Relaxed crystal structures

Tl3MnO4 (P63), relaxed in r2SCAN:
{"group": "P6_3", "cell": {"a": 8.625, "c": 5.195}, "sites": [["Tl", "6c", 0.0847, 0.3618, 0], ["Mn", "2b", "1/3", "2/3", 0.4668], ["O", "2b", "1/3", "2/3", 0.1353], ["O", "6c", 0.1267, 0.511, 0.5616]]}

TlV2Cl8 (C2/m), relaxed in r2SCAN:
{"group": "C2/m", "cell": {"a": 12.873, "b": 6.971, "c": 8.025, "beta": 108.47}, "sites": [["Tl", "2a", 0, 0, 0], ["V", "4i", 0.2047, 0, 0.6904], ["Cl", "4i", 0.1717, 0, 0.4059], ["Cl", "4i", 0.3812, 0, 0.8164], ["Cl", "8j", 0.1282, 0.2434, 0.7761]]}

TlV2Cl8 (P-1), relaxed in r2SCAN:
{"group": "P-1", "cell": {"a": 6.169, "b": 9.088, "c": 6.008, "alpha": 96.89, "beta": 84.58, "gamma": 57.74}, "sites": [["Tl", "1c", 0, 0.5, 0], ["V", "2i", 0.9405, 0.1297, 0.2756], ["Cl", "2i", 0.2003, 0.0525, 0.9124], ["Cl", "2i", 0.2801, 0.8572, 0.3642], ["Cl", "2i", 0.1089, 0.2769, 0.4262], ["Cl", "2i", 0.5893, 0.3712, 0.2117]]}

Tl2VF4 (I4/mmm), relaxed in r2SCAN:
{"group": "I4/mmm", "cell": {"a": 4.133, "c": 13.972}, "sites": [["Tl", "4e", 0, 0, 0.3496], ["V", "2a", 0, 0, 0], ["F", "4c", 0, 0.5, 0], ["F", "4e", 0, 0, 0.1481]]}

Rb2VF4 (I4/mmm), relaxed in r2SCAN:
{"group": "I4/mmm", "cell": {"a": 4.158, "c": 13.832}, "sites": [["Rb", "4e", 0, 0, 0.3532], ["V", "2a", 0, 0, 0], ["F", "4c", 0, 0.5, 0], ["F", "4e", 0, 0, 0.1506]]}
